Relaxed structures from a DFT study of the Σ5 (210)[001] symmetric tilt grain boundary in fluorite NiSi2

They can include metastable forms and reference structures, such as a clean host or a free molecule. Learned potentials proposed many of the starting structures, and made any amorphous part.

The boundary's supercell (84 Ni and 168 Si atoms), relaxed in r2SCAN:
252
Lattice="10.7722 0 0 5.3861 12.0437 0 0 0 25.7388" pbc="T T T"
Si 6.731 5.322 0.531
Si 9.451 5.36 0.493
Si 12.125 5.38 0.504
Si 14.81 11.344 0.532
Si 6.757 11.382 0.494
Si 9.432 11.401 0.505
Si 4.074 5.347 0.565
Si 12.153 11.369 0.565
Ni 5.401 1.12 1.144
Ni 10.781 1.097 1.096
Ni 8.088 7.12 1.094
Ni 13.48 7.142 1.143
Si 9.457 2.926 1.606
Si 1.336 2.967 1.622
Si 6.763 8.947 1.605
Si 9.415 8.99 1.621
Si 6.774 2.935 1.704
Si 4.038 2.971 1.708
Si 4.079 8.957 1.702
Si 12.116 8.994 1.708
Ni 5.426 4.713 2.332
Ni 10.782 4.758 2.305
Ni 13.505 10.735 2.332
Ni 8.087 10.78 2.306
Si 6.723 0.429 3.002
Si 9.517 0.378 3.011
Si 1.26 0.489 2.988
Si 4.092 0.523 2.96
Si 4.029 6.449 3.001
Si 6.823 6.401 3.01
Si 9.339 6.512 2.985
Si 12.171 6.546 2.959
Ni 8.187 2.249 3.33
Ni 2.599 2.268 3.322
Ni 5.491 8.27 3.328
Ni 10.676 8.29 3.321
Si 9.239 4.227 3.911
Si 6.545 10.245 3.91
Si 12.275 4.257 4.028
Si 9.58 10.278 4.029
Si 5.314 3.961 4.443
Si 13.393 9.981 4.442
Ni 5.386 0.063 5.025
Si 6.708 1.979 5.034
Ni 13.464 6.087 5.026
Si 4.016 8.002 5.034
Si 9.589 1.91 5.097
Si 4.062 1.966 5.054
Si 6.889 7.936 5.097
Si 12.138 7.989 5.053
Si 1.282 2.094 5.214
Si 9.365 8.117 5.216
Ni 8.228 5.974 5.334
Ni 5.54 11.984 5.332
Si 9.704 4.211 6.216
Si 3.763 4.309 6.23
Si 6.886 4.299 6.193
Si 7.015 10.228 6.215
Si 11.843 10.331 6.231
Si 14.963 10.318 6.194
Ni 12.156 4.238 6.296
Ni 9.463 10.259 6.296
Ni 8.138 2.399 6.849
Ni 2.811 2.261 6.923
Ni 10.891 8.284 6.925
Ni 5.442 8.42 6.852
Si 4.098 0.382 7.224
Si 6.711 0.58 7.234
Si 12.178 6.404 7.224
Si 4.017 6.601 7.234
Si 1.359 0.548 7.35
Si 9.484 0.552 7.288
Si 6.789 6.575 7.291
Si 9.438 6.572 7.352
Ni 5.38 4.815 7.947
Ni 13.459 10.839 7.948
Ni 10.701 4.805 8.157
Ni 8.008 10.827 8.157
Si 1.369 3.029 8.532
Si 9.448 9.051 8.533
Si 4.07 2.993 8.623
Si 6.742 3.016 8.579
Si 4.048 9.039 8.581
Si 12.15 9.016 8.625
Si 9.4 3.007 8.669
Si 6.706 9.029 8.67
Ni 5.427 1.156 9.077
Ni 10.752 1.182 9.131
Ni 8.059 7.205 9.131
Ni 13.506 7.179 9.078
Si 4.059 5.416 9.764
Si 6.696 5.436 9.768
Si 9.391 5.445 9.838
Si 12.126 5.444 9.809
Si 12.138 11.438 9.764
Si 6.698 11.466 9.838
Si 9.433 11.466 9.81
Si 14.775 11.458 9.769
Ni 2.707 3.64 10.419
Ni 8.017 3.642 10.436
Ni 5.324 9.665 10.437
Ni 10.786 9.662 10.42
Si 1.339 1.837 10.928
Si 4.057 1.804 10.919
Si 6.705 1.798 10.933
Si 9.402 1.822 10.94
Si 4.012 7.82 10.934
Si 6.709 7.844 10.941
Si 12.136 7.826 10.92
Si 9.418 7.859 10.929
Ni 8.06 0.031 11.574
Ni 2.695 0.059 11.606
Ni 5.367 6.053 11.573
Ni 10.775 6.08 11.606
Si 4.022 4.253 12.225
Si 6.702 4.266 12.203
Si 9.411 4.29 12.181
Si 12.12 4.27 12.21
Si 6.717 10.312 12.182
Si 9.426 10.292 12.211
Si 12.101 10.275 12.226
Si 14.781 10.288 12.204
Ni 5.373 2.42 12.707
Ni 10.746 2.453 12.689
Ni 13.452 8.441 12.708
Ni 8.053 8.475 12.69
Si 6.727 0.643 13.374
Si 1.348 0.7 13.401
Si 4.005 0.675 13.435
Si 9.401 0.662 13.363
Si 4.034 6.664 13.374
Si 6.708 6.683 13.363
Si 9.428 6.722 13.401
Si 12.085 6.697 13.435
Ni 2.678 4.902 14.012
Ni 8.07 4.924 13.964
Ni 5.377 10.947 13.966
Ni 10.757 10.924 14.013
Si 6.744 3.054 14.49
Si 9.396 3.097 14.474
Si 6.702 9.118 14.475
Si 14.822 9.076 14.491
Si 4.042 3.05 14.577
Si 12.079 3.087 14.572
Si 9.385 9.109 14.573
Si 12.121 9.072 14.578
Ni 2.654 1.309 15.201
Ni 8.071 1.264 15.175
Ni 5.376 7.285 15.175
Ni 10.733 7.331 15.201
Si 3.987 5.497 15.828
Si 12.066 11.52 15.829
Si 6.82 5.532 15.855
Si 9.335 5.643 15.879
Si 12.13 5.594 15.871
Si 9.435 11.615 15.871
Si 14.898 11.554 15.857
Si 6.641 11.666 15.881
Ni 5.482 3.754 16.191
Ni 10.667 3.774 16.197
Ni 7.971 9.795 16.2
Ni 13.559 9.776 16.192
Si 9.614 1.798 16.779
Si 6.919 7.816 16.781
Si 6.579 1.765 16.898
Si 3.883 7.786 16.897
Si 2.766 2.063 17.312
Si 10.844 8.083 17.313
Si 12.142 4.042 17.903
Si 4.02 4.055 17.923
Ni 2.695 5.957 17.896
Si 9.45 10.064 17.903
Si 12.097 10.078 17.923
Ni 10.773 11.981 17.895
Si 9.269 4.108 17.966
Si 6.57 10.134 17.966
Si 6.793 3.927 18.085
Si 14.876 9.95 18.083
Ni 10.618 0.06 18.201
Ni 7.93 6.069 18.204
Si 1.195 1.726 19.063
Si 4.315 1.713 19.1
Si 9.143 1.815 19.085
Si 9.273 7.745 19.063
Si 12.395 7.735 19.099
Si 6.455 7.833 19.086
Ni 6.695 1.784 19.166
Ni 4.002 7.805 19.165
Ni 10.716 3.624 19.721
Ni 8.021 9.645 19.719
Ni 5.267 3.76 19.795
Ni 13.347 9.783 19.792
Si 12.141 5.443 20.103
Si 3.981 5.639 20.094
Si 9.447 11.464 20.103
Si 12.06 11.662 20.094
Si 6.72 5.472 20.221
Si 9.37 5.469 20.16
Si 6.674 11.492 20.157
Si 14.8 11.495 20.219
Ni 2.699 1.205 20.817
Ni 10.778 7.228 20.817
Ni 8.15 1.217 21.026
Ni 5.457 7.238 21.026
Si 6.71 2.992 21.402
Si 9.416 9.028 21.448
Si 14.789 9.015 21.401
Si 4.008 3.028 21.494
Si 9.452 3.015 21.539
Si 12.11 3.005 21.45
Si 6.759 9.037 21.539
Si 12.089 9.05 21.493
Ni 2.652 4.865 21.947
Ni 10.732 10.887 21.946
Ni 8.099 4.839 22.001
Ni 5.406 10.862 22
Si 1.383 0.586 22.638
Si 4.02 0.605 22.634
Si 9.462 6.608 22.638
Si 12.099 6.628 22.633
Si 6.726 0.578 22.679
Si 9.46 0.577 22.708
Si 4.032 6.6 22.679
Si 6.767 6.599 22.707
Ni 5.372 2.382 23.289
Ni 10.834 2.379 23.306
Ni 8.141 8.401 23.305
Ni 13.452 8.404 23.288
Si 4.022 4.217 23.79
Si 6.74 4.184 23.799
Si 9.449 4.2 23.81
Si 12.146 4.223 23.803
Si 6.756 10.222 23.809
Si 9.454 10.245 23.803
Si 12.101 10.239 23.789
Si 14.819 10.207 23.798
Ni 10.791 5.991 24.442
Ni 8.098 12.013 24.443
Ni 5.384 5.963 24.475
Ni 13.463 11.985 24.475
Si 9.441 1.732 25.052
Si 1.377 1.756 25.073
Si 4.057 1.769 25.095
Si 6.732 1.751 25.08
Si 4.039 7.773 25.079
Si 6.748 7.754 25.05
Si 9.456 7.778 25.072
Si 12.136 7.79 25.094
Ni 2.706 3.602 25.577
Ni 8.105 3.569 25.559
Ni 5.412 9.591 25.558
Ni 10.785 9.624 25.576

The cleaved cell (42 Ni and 84 Si atoms), relaxed in r2SCAN:
126
Lattice="8.0791 6.0218 0 -2.693 6.0218 0 0 0 38.7388" pbc="T T F"
Si 2.653 9.597 6.559
Si 1.273 7.689 7.393
Si 4.176 7.803 7.381
Si 6.68 7.876 7.426
Si 1.377 1.985 7.585
Ni 0.048 0.057 8.031
Ni 2.821 6.068 7.979
Si -1.112 4.193 8.388
Si 3.959 4.158 8.53
Si 4.047 10.265 8.489
Ni 1.305 4.086 8.618
Ni 5.391 8.5 9.301
Ni 2.842 2.302 9.358
Si 1.389 6.431 9.658
Si 4.07 6.649 9.729
Si 6.728 6.647 9.724
Si -1.327 6.621 9.781
Ni 5.389 4.837 10.37
Ni -0.066 4.835 10.492
Si 1.339 3.048 10.881
Si -1.36 3.05 11.004
Si 1.391 9.064 11.023
Si 4.03 9.071 10.981
Ni 2.705 7.219 11.546
Ni -0.026 1.229 11.575
Si 4.034 5.438 12.15
Si 1.344 5.447 12.179
Si -1.377 5.457 12.197
Si 6.716 5.455 12.155
Ni 2.691 3.661 12.818
Ni 5.35 9.677 12.825
Si 1.339 1.863 13.334
Si 4.023 7.85 13.343
Si 1.344 7.855 13.334
Si 6.705 7.868 13.347
Ni -0.005 6.087 13.987
Ni 5.364 6.057 13.961
Si -1.351 4.294 14.566
Si 1.333 4.279 14.597
Si 4.023 4.263 14.612
Si 4.009 10.297 14.582
Ni -0.024 2.464 15.107
Ni 2.683 8.461 15.116
Si 6.709 6.692 15.749
Si -1.348 6.728 15.783
Si 1.317 6.707 15.81
Si 4.028 6.673 15.761
Ni 5.377 10.951 16.341
Ni 2.671 4.909 16.402
Si -1.379 3.107 16.877
Si 4.05 9.091 16.888
Si 1.304 3.092 16.974
Si 4.043 3.063 16.971
Ni -0.033 7.333 17.586
Ni 5.376 7.295 17.565
Si 3.984 5.508 18.219
Si 6.825 5.54 18.234
Si -1.428 5.63 18.246
Si 1.355 5.595 18.262
Ni -0.11 3.77 18.611
Ni 2.786 9.792 18.593
Si 6.917 7.812 19.188
Si 3.893 7.804 19.292
Si 2.762 2.067 19.702
Si 1.374 4.055 20.309
Si 4.012 4.067 20.322
Ni 2.698 5.977 20.294
Si -1.507 4.127 20.377
Si 4.1 9.963 20.483
Ni 7.927 6.08 20.672
Si 1.199 1.743 21.472
Si 1.62 7.752 21.5
Si 6.47 7.854 21.505
Ni 4.008 7.819 21.568
Ni -0.053 3.639 22.125
Ni 2.574 9.792 22.187
Si 1.369 5.452 22.527
Si 3.991 5.65 22.504
Si -1.405 5.476 22.59
Si 6.715 5.474 22.658
Ni 0.003 7.243 23.211
Ni 5.461 7.251 23.44
Si 4.02 9.029 23.799
Si 1.342 3.024 23.861
Si 4.007 3.039 23.891
Si -1.318 3.036 23.954
Ni 2.666 4.874 24.367
Ni 5.399 10.865 24.44
Si -1.32 6.629 25.038
Si 1.332 6.642 25.029
Si 4.039 6.613 25.102
Si 6.774 6.621 25.135
Ni 2.677 8.418 25.647
Ni 0.067 2.412 25.704
Si 1.391 4.236 26.245
Si 4.043 4.223 26.216
Si 4.037 10.201 26.239
Si -1.339 4.201 26.262
Ni 0.014 6.006 26.802
Ni 5.397 5.974 26.894
Si 1.408 1.786 27.468
Si 1.356 7.809 27.467
Si 4.027 7.786 27.455
Si 6.747 7.783 27.465
Ni 2.751 3.609 28.02
Ni 5.369 9.569 28.033
Si -1.336 5.373 28.61
Si 1.369 5.399 28.621
Si 4.057 5.387 28.742
Si 6.754 5.366 28.711
Ni 0.053 1.136 29.167
Ni 2.681 7.183 29.171
Si 1.374 2.935 29.815
Si 6.769 8.933 29.834
Si 1.395 9.003 29.992
Si 4.012 8.977 29.984
Ni 0.011 4.731 30.259
Ni 5.419 4.821 30.443
Si 3.975 6.618 31.059
Si 6.863 6.55 31.052
Si 1.445 6.459 31.197
Si -1.451 6.404 31.268
Ni 2.605 2.187 31.503
Ni 5.5 8.311 31.537
Si 1.281 4.029 32.144
Si -1.202 4.049 32.18

The cleaved cell (42 Ni and 84 Si atoms), relaxed in r2SCAN:
126
Lattice="8.0791 6.0218 0 -2.693 6.0218 0 0 0 38.7388" pbc="T T F"
Si 6.821 7.789 6.5
Si 1.111 2.05 6.761
Ni -2.638 5.979 7.133
Si -1.068 4.165 7.473
Si 3.921 10.246 7.541
Si 4.089 4.21 7.623
Ni 1.41 4.141 7.699
Ni 5.339 8.423 8.133
Ni 2.884 2.276 8.197
Si 1.45 6.42 8.538
Si 3.998 6.566 8.578
Si -1.256 6.589 8.791
Si 6.716 6.608 8.761
Ni -0.01 4.811 9.51
Ni 5.386 4.869 9.503
Si 1.411 3.034 9.84
Si 1.398 9.038 9.945
Si 6.716 9.032 9.885
Si 4.041 9.057 9.892
Ni 2.731 7.218 10.505
Ni 0.018 1.237 10.552
Si -1.344 5.452 11.171
Si 1.39 5.453 11.15
Si 4.041 5.457 11.181
Si 6.758 5.466 11.175
Ni 5.391 9.656 11.739
Ni 2.722 3.643 11.783
Si 1.363 1.859 12.316
Si 1.375 7.844 12.289
Si 4.058 7.841 12.294
Si 6.746 7.867 12.321
Ni 0.027 6.081 12.955
Ni 5.4 6.072 12.975
Si -1.316 4.276 13.512
Si 4.041 10.281 13.52
Si 1.362 4.27 13.565
Si 4.061 4.259 13.577
Ni 0.004 2.464 14.099
Ni 2.717 8.449 14.075
Si -1.317 6.722 14.745
Si 6.739 6.697 14.743
Si 1.35 6.701 14.775
Si 4.06 6.676 14.755
Ni 5.405 10.932 15.266
Ni 2.702 4.901 15.369
Si -1.351 3.101 15.858
Si 4.08 3.058 15.94
Si 4.081 9.085 15.853
Si 1.334 3.091 15.952
Ni -0.004 7.327 16.553
Ni 5.402 7.297 16.563
Si 4.012 5.509 17.195
Si 6.872 5.541 17.186
Si -1.398 5.605 17.165
Si 1.386 5.59 17.237
Ni -0.082 3.77 17.592
Ni 2.825 9.798 17.561
Si 6.965 7.8 18.172
Si 3.908 7.803 18.279
Si 0.084 8.082 18.673
Si 1.392 4.05 19.293
Si 4.039 4.059 19.288
Ni 2.717 5.968 19.281
Si -1.486 4.133 19.361
Si 4.111 9.969 19.474
Ni 7.931 6.073 19.753
Si 1.223 1.742 20.458
Si 1.631 7.743 20.476
Ni 4.023 7.823 20.549
Si 6.474 7.856 20.487
Ni -0.036 3.636 21.116
Ni 2.574 9.782 21.173
Si 1.384 5.45 21.512
Si 3.998 5.646 21.486
Si -1.394 5.472 21.585
Si 6.713 5.465 21.664
Ni 0.02 7.239 22.198
Ni 5.461 7.251 22.425
Si 1.354 3.014 22.846
Si 4.024 9.028 22.788
Si -1.312 3.029 22.935
Si 4.017 3.036 22.88
Ni 2.671 4.87 23.37
Ni 5.407 10.855 23.443
Si -1.309 6.619 24.018
Si 1.343 6.646 24.012
Si 4.04 6.618 24.082
Si 6.775 6.616 24.114
Ni 2.691 8.421 24.649
Ni 0.073 2.392 24.692
Si -1.317 4.197 25.246
Si 1.382 4.222 25.224
Si 4.044 4.217 25.203
Si 4.043 10.207 25.234
Ni 0.026 6.009 25.792
Ni 5.389 5.985 25.873
Si 1.372 7.797 26.448
Si 1.388 1.763 26.472
Si 4.039 7.806 26.466
Si 6.745 7.785 26.455
Ni 2.738 3.582 27.01
Ni 5.398 9.581 27.013
Si -1.356 5.389 27.59
Si 1.381 5.394 27.59
Si 6.74 5.348 27.685
Si 4.062 5.372 27.681
Ni 0.006 1.131 28.196
Ni 2.708 7.188 28.225
Si 1.328 2.949 28.808
Si 6.747 8.943 28.862
Si 1.349 8.971 28.898
Si 4.071 8.997 28.964
Ni 0.002 4.763 29.23
Ni 5.392 4.752 29.416
Si 1.284 6.522 30.001
Si 4.122 6.56 30.03
Si 6.797 6.522 30.11
Si -1.472 6.412 30.23
Ni 2.568 2.263 30.558
Ni 5.489 8.352 30.632
Si -1.19 4.11 31.19
Si 1.255 4.122 31.167
Si 4.045 4.051 31.256
Ni 2.69 5.906 31.63
Si 3.829 7.897 32.088
Si 1.459 7.805 32.239
